Relaxed structures from a DFT study of F on O's site in amorphous In-Ga-Zn oxide (In:Ga:Zn = 4:2:3)

They can include metastable forms and reference structures, such as a clean host or a free molecule. Learned potentials proposed many of the starting structures, and made any amorphous part.

A periodic cell (FGa16In32O95Zn24, charge +1), relaxed in r2SCAN:
168
Lattice="13.0345 0 0 0 13.0345 0 0 0 13.0345" pbc="T T T"
Zn 8.823 0.08 0.013
In 12.524 6.394 0.116
O 10.767 7.692 0.299
In 8.209 4.192 0.393
O 12.862 4.367 0.489
O 0.184 1.222 0.581
O 5.79 0.296 0.758
O 7.665 8.497 0.808
In 3.239 5.535 0.88
O 8.164 11.497 0.923
O 6.311 3.367 1.001
Zn 9.076 7.058 0.962
Zn 1.675 8.503 1.276
In 11.995 12.582 1.345
O 4.755 10.044 1.509
O 3.107 0.844 1.646
O 8.381 1.305 1.552
Ga 6.616 1.648 1.645
Zn 11.372 9.033 1.568
O 12.355 10.607 1.74
In 6.184 11.517 1.724
O 12.98 7.624 1.816
Ga 1.367 1.132 1.985
O 11.199 2.846 2.031
O 8.665 5.459 2.081
O 3.021 7.27 2.078
O 1.98 10.123 2.204
O 3.475 4.274 2.475
Zn 5.298 3.909 2.605
Zn 12.707 3.691 2.738
Zn 7.808 9.007 2.702
Zn 9.214 11.361 2.684
O 9.828 9.399 2.775
O 0.496 12.78 2.928
In 9.789 1.736 3
O 10.519 12.749 3.026
Zn 3.589 10.593 3.082
O 1.141 2.461 3.217
Ga 0.635 10.899 3.159
Zn 4.134 0.765 3.341
O 5.727 1.929 3.26
O 7.408 10.825 3.358
O 4.914 12.001 3.466
Ga 7.773 5.699 3.652
In 0.048 6.923 3.76
O 7.353 7.538 3.798
Ga 3.195 7.448 3.85
O 0.513 4.945 3.992
O 6.241 4.763 4.055
In 2.501 3.937 4.238
O 8.518 2.925 4.298
F 4.381 8.798 4.392
O 12.668 10.078 4.546
O 11.346 7.336 4.72
O 1.588 7.921 4.672
In 10.704 9.327 4.688
O 2.274 10.966 4.663
Zn 0.99 1.208 4.786
O 10.964 1.834 4.834
Zn 6.2 11.258 4.782
O 2.993 0.927 4.886
O 3.374 5.994 4.944
In 6.508 2.606 5.105
O 9.881 11.14 5.297
In 11.166 12.813 5.272
Ga 9.95 3.242 5.437
O 4.239 3.354 5.42
O 8.499 5.819 5.369
O 11.08 4.693 5.47
Ga 7.596 7.855 5.611
Zn 3.299 12.198 5.674
O 0.07 0.004 5.926
O 1.411 3.017 5.888
In 5.137 5.306 5.905
Ga 10.238 6.375 5.857
In 1.28 9.626 5.865
O 7.036 9.69 5.958
O 6.92 0.857 6.234
O 9.37 8.29 6.168
In 12.987 4.414 6.28
O 5.004 11.387 6.344
O 6.07 7.213 6.518
Zn 2.492 6.732 6.666
In 5.106 9.194 6.724
In 3.159 2.089 6.797
O 6.508 3.885 6.795
In 8.632 10.772 6.886
O 3.02 8.686 6.966
O 10.266 0.073 7.215
O 9.276 3.224 7.164
Zn 8.127 5.032 7.242
O 0.766 6.087 7.175
O 2.931 13.029 7.476
O 0.523 10.464 7.594
In 8.494 1.172 7.657
O 3.901 5.674 7.66
O 9.795 6.131 7.661
In 0.984 12.465 7.735
In 5.608 12.902 7.713
O 4.853 1.893 8.125
O 12.228 3.834 8.205
O 7.722 12.184 8.229
Ga 9.87 7.957 8.321
O 11.714 7.994 8.428
O 9.248 9.75 8.525
Ga 6.077 3.352 8.607
Ga 10.472 3.622 8.596
O 2.3 2.727 8.703
Ga 11.182 0.37 8.814
O 5.109 9.409 8.827
Zn 2.861 4.605 8.938
O 7.026 5.155 8.871
O 12.974 0.679 9.007
Zn 12.819 9.464 9.044
In 3.002 8.975 9.076
O 7.283 2.038 9.199
Zn 0.417 2.671 9.236
In 5.244 6.266 9.24
In 13 6.433 9.162
O 10.174 1.836 9.269
O 1.188 8.132 9.67
O 5.097 12.509 9.698
Zn 3.707 1.903 9.835
O 4.745 4.147 9.817
O 2.313 10.801 9.888
O 10.714 12.042 9.909
O 9.657 4.289 10.04
O 1.325 5.03 9.997
In 8.758 11.296 9.999
O 3.674 7.253 10.1
O 9.377 7.536 10.078
Ga 6.056 9.166 10.376
Ga 3.487 12.054 10.444
In 8.302 5.801 10.451
O 6.598 7.348 10.482
Zn 6.387 0.58 10.675
In 8.748 2.439 10.784
O 12.335 9.833 10.899
O 2.614 0.63 10.999
O 7.249 10.365 11.02
O 12.138 6.652 11.134
O 8.191 0.321 11.207
O 0.031 2.547 11.232
In 10.854 8.346 11.243
Zn 2.167 7.378 11.273
O 5.018 1.782 11.412
O 7.287 3.85 11.499
Zn 1.113 10.391 11.539
Zn 0.711 0.708 11.561
Ga 11.407 11.484 11.552
O 9.925 10.248 11.779
In 1.288 4.165 11.877
In 5.228 3.838 11.963
O 5.118 8.927 11.976
O 0.133 11.991 12.036
O 3.885 11.65 12.226
O 8.164 6.136 12.533
O 2.267 9.122 12.504
O 9.694 2.932 12.607
O 3.164 3.739 12.611
O 1.635 6.248 12.721
In 6.317 7.327 12.666
Zn 8.233 10.014 12.713
In 3.929 0.668 12.826
O 10.742 12.9 12.773
Ga 3.926 9.941 12.921
In 11.683 2.641 13.009
O 5.1 5.738 13.004

A periodic cell (FGa16In32O95Zn24, charge +1), relaxed in HSE06:
168
Lattice="13.0345 0 0 0 13.0345 0 0 0 13.0345" pbc="T T T"
Zn 8.803 0.068 0.011
In 11.695 2.72 0.003
In 12.557 6.419 0.107
O 10.782 7.677 0.298
In 8.202 4.178 0.386
O 12.861 4.408 0.366
O 0.109 1.24 0.61
O 5.761 0.306 0.809
O 7.676 8.476 0.782
In 3.246 5.525 0.886
Zn 9.081 7.032 0.93
O 8.125 11.485 0.912
O 6.312 3.371 1.017
Zn 1.704 8.477 1.278
In 11.975 12.566 1.337
O 4.745 10.066 1.504
O 3.066 0.872 1.625
O 8.372 1.307 1.556
Zn 11.372 9.014 1.581
Ga 6.612 1.658 1.662
O 12.339 10.602 1.731
In 6.169 11.522 1.735
O 12.987 7.606 1.83
Ga 1.327 1.141 1.986
O 11.157 2.944 2.053
O 8.647 5.443 2.064
O 3.032 7.244 2.097
O 1.967 10.084 2.237
O 3.458 4.274 2.491
Zn 5.282 3.901 2.624
Zn 7.811 9.01 2.674
Zn 9.198 11.374 2.663
O 9.826 9.42 2.77
O 0.486 12.758 2.894
In 9.779 1.761 2.984
Zn 12.604 3.609 2.996
O 10.496 12.777 3.024
Zn 3.575 10.591 3.088
Ga 0.612 10.884 3.137
O 1.122 2.446 3.246
Zn 4.122 0.768 3.317
O 5.728 1.934 3.279
O 7.399 10.828 3.35
O 4.901 12.004 3.467
Ga 7.76 5.7 3.631
In 0.054 6.918 3.769
O 7.338 7.533 3.759
Ga 3.197 7.435 3.862
O 6.242 4.758 4.063
O 0.505 4.946 4.06
O 8.525 2.893 4.324
In 2.497 3.939 4.256
F 4.371 8.791 4.381
O 12.684 10.04 4.526
O 11.353 7.344 4.703
O 1.592 7.894 4.696
In 10.71 9.341 4.667
O 2.285 10.976 4.684
Zn 1.021 1.194 4.808
O 10.997 1.883 4.792
Zn 6.182 11.257 4.776
O 3.01 0.937 4.888
O 3.379 5.987 4.957
In 6.513 2.613 5.113
O 8.508 5.806 5.334
O 9.921 11.151 5.331
In 11.138 12.861 5.26
Ga 9.957 3.254 5.445
O 4.229 3.365 5.436
O 11.09 4.704 5.503
Ga 7.58 7.864 5.562
Zn 3.316 12.208 5.685
Ga 10.223 6.401 5.824
In 1.294 9.626 5.845
O 1.413 3.026 5.904
In 5.138 5.306 5.91
O 7.011 9.694 5.938
O 0.041 13.027 5.892
O 9.345 8.323 6.064
O 6.923 0.88 6.252
In 12.994 4.42 6.331
O 5.015 11.401 6.366
O 6.073 7.219 6.479
Zn 2.505 6.734 6.675
In 5.116 9.192 6.738
In 3.161 2.091 6.802
O 6.505 3.892 6.796
In 8.629 10.712 6.854
O 3.039 8.692 6.968
O 10.277 0.153 7.194
O 9.287 3.224 7.17
Zn 8.127 5.042 7.234
O 0.791 6.072 7.221
O 2.881 0.016 7.464
O 9.756 6.194 7.622
O 0.551 10.461 7.575
In 8.492 1.172 7.658
O 3.923 5.679 7.671
In 0.952 12.466 7.686
In 5.64 12.907 7.712
O 4.854 1.887 8.119
O 12.226 3.776 8.207
O 7.76 12.155 8.194
Ga 9.891 7.936 8.364
O 11.729 7.989 8.44
O 9.238 9.703 8.495
Ga 6.08 3.348 8.603
Ga 10.478 3.578 8.611
O 2.305 2.728 8.71
Ga 11.164 0.364 8.814
O 5.123 9.417 8.825
Zn 2.865 4.598 8.931
O 7.027 5.156 8.874
O 12.955 0.647 8.979
Zn 12.832 9.472 9.031
In 3.021 8.988 9.068
O 7.287 2.037 9.188
Zn 0.421 2.621 9.239
In 0.013 6.478 9.19
O 10.165 1.821 9.298
In 5.243 6.242 9.266
O 1.219 8.165 9.676
O 5.094 12.537 9.68
Zn 3.707 1.885 9.835
O 4.76 4.142 9.823
O 2.348 10.789 9.906
O 10.691 12.026 9.891
O 9.644 4.28 10.024
O 1.36 5.078 10.01
In 8.763 11.245 9.958
O 3.707 7.287 10.096
O 9.404 7.509 10.107
In 8.305 5.79 10.446
Ga 6.054 9.147 10.375
Ga 3.502 12.058 10.445
O 6.601 7.336 10.484
Zn 6.38 0.601 10.673
In 8.747 2.435 10.796
O 12.332 9.841 10.886
O 2.618 0.615 11.017
O 7.252 10.356 10.982
O 12.177 6.697 11.137
O 8.175 0.355 11.221
O 0.064 2.54 11.233
Zn 2.209 7.399 11.283
In 10.871 8.345 11.257
O 5.002 1.782 11.434
O 7.279 3.819 11.512
Zn 1.113 10.397 11.527
Ga 11.393 11.47 11.54
Zn 0.705 0.709 11.581
O 9.914 10.218 11.743
In 1.299 4.182 11.854
In 5.225 3.832 11.971
O 5.147 8.925 11.99
O 0.117 11.994 12.03
O 3.931 11.655 12.217
O 8.153 6.107 12.517
O 2.283 9.145 12.514
O 9.709 2.942 12.611
O 3.164 3.769 12.602
O 1.666 6.283 12.739
In 6.324 7.309 12.66
Zn 8.222 10.013 12.69
In 3.928 0.653 12.835
O 10.707 12.806 12.789
Ga 3.945 9.946 12.91
O 5.101 5.735 13.004

A periodic cell (FGa16In32O95Zn24, charge -1), relaxed in r2SCAN:
168
Lattice="13.0345 0 0 0 13.0345 0 0 0 13.0345" pbc="T T T"
Zn 8.796 0.052 0.003
In 11.706 2.699 0.046
In 12.488 6.437 0.025
O 10.697 7.709 0.196
O 12.832 4.423 0.279
In 8.239 4.18 0.379
O 0.155 1.242 0.576
O 5.764 0.304 0.775
O 7.633 8.478 0.842
In 3.089 5.439 0.884
O 8.125 11.484 0.933
O 6.33 3.389 0.995
Zn 9.064 7.054 0.957
Zn 1.644 8.4 1.216
In 12.023 12.522 1.272
O 8.374 1.315 1.501
Zn 11.361 8.993 1.54
O 4.674 10.087 1.532
O 3.07 0.885 1.647
Ga 6.607 1.659 1.643
O 12.422 10.549 1.626
O 12.844 7.63 1.758
In 6.146 11.516 1.76
Ga 1.328 1.161 1.999
O 11.181 2.905 2.111
O 8.655 5.46 2.063
O 2.366 6.884 2.347
O 1.972 9.828 2.438
O 3.504 4.171 2.457
Zn 5.35 3.966 2.608
Zn 7.804 8.962 2.725
Zn 9.209 11.291 2.695
O 9.851 9.358 2.755
O 0.511 12.722 2.845
In 9.784 1.648 2.97
O 10.538 12.678 2.958
Ga 0.633 10.852 3.094
Zn 12.51 3.59 3.22
Zn 3.608 10.458 3.231
Zn 4.134 0.757 3.326
O 5.722 1.948 3.251
O 1.088 2.425 3.288
Ga 4.028 7.009 3.305
O 7.398 10.767 3.361
O 4.915 12.014 3.48
In 0.418 6.926 3.626
Ga 7.856 5.675 3.693
O 7.634 7.526 3.944
O 6.295 4.772 4.08
O 0.574 4.913 4.123
O 8.493 2.803 4.241
In 2.535 3.944 4.253
O 12.612 10.269 4.54
O 11.44 7.214 4.586
In 10.801 9.189 4.643
F 4.819 9.348 4.611
O 2.289 11.041 4.715
Zn 1.072 1.179 4.843
O 10.923 1.727 4.81
O 3.428 6.003 4.844
Zn 6.163 11.154 4.787
O 3.055 0.931 4.915
In 6.495 2.609 5.107
O 1.252 7.794 5.228
O 9.934 11.009 5.217
In 11.249 12.678 5.181
O 11.232 4.5 5.33
O 8.733 5.463 5.298
Ga 9.914 3.201 5.367
O 4.263 3.363 5.442
Ga 10.385 6.217 5.746
Ga 7.645 8.012 5.716
Zn 3.382 12.209 5.722
O 0.081 0.024 5.945
O 1.453 2.966 5.925
In 5.139 5.353 5.909
In 1.251 9.698 5.862
O 7.196 9.792 6.114
O 6.958 0.921 6.292
In 0.044 4.416 6.307
O 9.457 8.037 6.28
Zn 2.514 6.909 6.438
O 5.083 11.478 6.414
O 6.16 7.253 6.534
In 3.188 2.101 6.833
O 6.489 3.901 6.796
In 5.164 9.274 6.777
In 8.797 11.005 6.925
O 3.087 8.823 6.987
O 9.282 3.221 7.101
Zn 8.109 5.037 7.155
O 10.23 12.949 7.154
O 1.102 5.823 7.394
O 2.931 0.033 7.521
O 3.928 5.779 7.625
O 10.057 5.822 7.6
O 0.445 10.513 7.587
In 8.549 1.247 7.678
In 1.004 12.464 7.748
In 5.669 12.967 7.767
O 4.84 1.938 8.176
O 12.252 3.924 8.245
Ga 9.927 8.003 8.193
O 11.765 7.978 8.261
O 7.753 12.264 8.295
Ga 10.431 4.018 8.43
O 9.385 9.825 8.485
Ga 6.093 3.388 8.617
Zn 2.522 4.786 8.556
O 2.237 2.851 8.721
Ga 11.135 0.356 8.763
O 7.056 5.217 8.815
O 5.128 9.516 8.874
O 12.927 0.661 8.971
Zn 12.796 9.466 9.012
O 10.149 1.848 9.147
In 12.977 6.458 9.123
In 3.003 9.058 9.068
O 7.283 2.077 9.218
Zn 0.327 2.596 9.186
In 5.188 6.225 9.273
O 1.188 8.173 9.617
O 5.129 12.546 9.736
Zn 3.678 2.121 9.885
O 4.808 4.149 9.851
O 9.369 7.504 9.893
O 2.289 10.888 9.868
O 10.683 12.068 9.91
O 9.664 4.321 10.028
In 8.729 11.306 10.014
O 1.464 5.306 10.105
O 3.756 7.409 10.127
Ga 6.008 9.133 10.42
Ga 3.484 12.138 10.42
In 8.262 5.809 10.451
O 6.553 7.313 10.545
Zn 6.393 0.674 10.682
In 8.837 2.456 10.734
O 12.295 9.835 10.859
O 2.609 0.713 10.98
O 12.063 6.698 11.038
O 7.261 10.304 11.016
Zn 2.146 7.151 11.087
O 8.193 0.346 11.208
O 0.023 2.525 11.177
In 10.761 8.367 11.171
O 5.012 1.828 11.448
Zn 0.704 0.713 11.543
O 7.322 3.842 11.496
Zn 1.093 10.373 11.514
Ga 11.388 11.477 11.523
In 1.267 4.139 11.781
O 9.883 10.247 11.76
In 5.246 3.868 11.987
O 0.117 11.997 12.015
O 5.141 8.976 12.062
O 3.847 11.701 12.213
O 8.125 6.143 12.532
O 2.239 9.193 12.549
O 9.735 2.936 12.598
O 3.114 3.702 12.584
O 1.605 6.328 12.707
In 6.248 7.308 12.735
Zn 8.192 9.997 12.729
In 3.907 0.708 12.834
O 10.709 12.839 12.764
Ga 3.884 9.992 12.927
O 4.975 5.74 13.014

A periodic cell (FGa16In32O95Zn24, charge -1), relaxed in HSE06:
168
Lattice="13.0345 0 0 0 13.0345 0 0 0 13.0345" pbc="T T T"
Zn 8.781 0.048 0.003
In 12.513 6.455 0.027
In 11.7 2.737 0.061
O 12.825 4.444 0.249
O 10.714 7.694 0.192
In 8.225 4.178 0.367
O 0.107 1.248 0.585
O 5.755 0.309 0.816
O 7.642 8.456 0.834
In 3.103 5.449 0.89
Zn 9.07 7.033 0.931
O 8.104 11.473 0.928
O 6.335 3.39 1.005
Zn 1.665 8.398 1.239
In 11.994 12.526 1.287
O 8.368 1.31 1.513
Zn 11.36 8.978 1.549
O 4.681 10.101 1.529
O 3.047 0.89 1.623
O 12.394 10.556 1.616
Ga 6.608 1.669 1.66
O 12.849 7.621 1.774
In 6.144 11.517 1.771
Ga 1.308 1.159 1.984
O 8.637 5.45 2.05
O 11.172 2.93 2.117
O 2.369 6.877 2.356
O 1.974 9.854 2.431
O 3.5 4.181 2.464
Zn 5.348 3.973 2.619
Zn 7.81 8.955 2.72
Zn 9.201 11.296 2.678
O 9.857 9.371 2.767
O 0.505 12.71 2.812
In 9.77 1.683 2.965
O 10.51 12.707 2.974
Ga 0.608 10.841 3.064
Zn 12.506 3.583 3.249
Zn 3.604 10.473 3.233
Zn 4.127 0.76 3.308
O 5.719 1.958 3.262
O 1.082 2.422 3.273
Ga 4.056 6.989 3.293
O 7.398 10.763 3.357
O 4.92 12.021 3.479
In 0.426 6.927 3.641
Ga 7.859 5.67 3.69
O 7.672 7.519 3.953
O 6.296 4.782 4.092
O 0.579 4.919 4.134
O 8.468 2.804 4.238
In 2.536 3.962 4.256
O 12.652 10.189 4.506
O 11.438 7.228 4.596
In 10.818 9.199 4.638
F 4.84 9.362 4.626
O 2.314 11.036 4.741
Zn 1.09 1.179 4.826
O 10.883 1.775 4.802
Zn 6.154 11.149 4.785
O 3.062 0.933 4.91
O 3.435 5.996 4.851
In 6.485 2.616 5.114
O 1.246 7.779 5.249
In 11.18 12.75 5.188
O 8.771 5.409 5.273
O 9.979 11.007 5.259
Ga 9.876 3.263 5.357
O 4.254 3.367 5.448
O 11.25 4.51 5.351
Ga 10.388 6.223 5.745
Ga 7.644 8.027 5.714
Zn 3.393 12.218 5.738
In 1.274 9.686 5.845
O 0.037 0.025 5.877
O 1.455 2.971 5.914
In 5.133 5.354 5.913
O 7.203 9.802 6.119
O 6.964 0.946 6.306
In 0.048 4.405 6.325
O 9.447 8.024 6.288
Zn 2.518 6.897 6.444
O 5.097 11.491 6.436
O 6.166 7.26 6.518
In 3.182 2.1 6.827
O 6.479 3.909 6.797
In 5.175 9.278 6.787
In 8.802 10.999 6.928
O 3.111 8.811 6.994
O 9.281 3.227 7.104
Zn 8.107 5.035 7.154
O 10.209 12.975 7.158
O 1.096 5.809 7.41
O 2.864 0.053 7.502
O 3.942 5.768 7.637
O 10.048 5.825 7.595
O 0.484 10.517 7.569
In 8.545 1.265 7.685
In 0.943 12.488 7.667
In 5.7 12.975 7.768
O 4.832 1.929 8.162
O 12.24 3.898 8.236
Ga 9.935 7.992 8.193
O 11.77 7.972 8.277
O 7.768 12.259 8.292
Ga 10.427 4.027 8.425
O 9.386 9.817 8.474
Ga 6.081 3.385 8.612
Zn 2.522 4.781 8.565
O 2.238 2.846 8.716
Ga 11.104 0.361 8.778
O 7.051 5.222 8.816
O 12.894 0.661 8.92
O 5.144 9.498 8.874
Zn 12.817 9.47 8.994
In 13.003 6.482 9.135
In 3.024 9.045 9.064
O 10.119 1.845 9.158
O 7.271 2.081 9.212
Zn 0.325 2.585 9.191
In 5.189 6.209 9.285
O 1.208 8.177 9.61
O 5.118 12.571 9.719
Zn 3.671 2.085 9.876
O 4.816 4.144 9.854
O 9.386 7.496 9.895
O 2.335 10.841 9.905
O 10.662 12.069 9.92
O 9.646 4.32 10.017
In 8.734 11.273 9.999
O 1.463 5.311 10.114
O 3.77 7.405 10.124
In 8.264 5.814 10.438
Ga 6.013 9.117 10.423
Ga 3.495 12.123 10.427
O 6.554 7.302 10.547
Zn 6.386 0.692 10.678
In 8.823 2.463 10.739
O 12.295 9.832 10.844
O 2.615 0.685 10.997
O 12.092 6.714 11.045
O 7.266 10.295 11
Zn 2.161 7.151 11.09
O 8.18 0.381 11.222
O 0.048 2.528 11.185
In 10.78 8.356 11.167
O 4.993 1.828 11.467
O 7.308 3.825 11.504
Zn 1.098 10.369 11.511
Ga 11.383 11.46 11.522
Zn 0.708 0.713 11.569
O 9.884 10.216 11.74
In 1.27 4.149 11.784
In 5.236 3.863 11.987
O 0.108 11.993 11.997
O 5.159 8.963 12.07
O 3.895 11.693 12.209
O 8.123 6.127 12.513
O 9.738 2.953 12.596
O 3.11 3.739 12.582
O 2.25 9.201 12.569
O 1.619 6.335 12.717
In 6.256 7.293 12.731
Zn 8.191 9.991 12.721
In 3.923 0.679 12.84
O 10.689 12.775 12.783
Ga 3.9 9.986 12.926
O 4.984 5.736 13.008
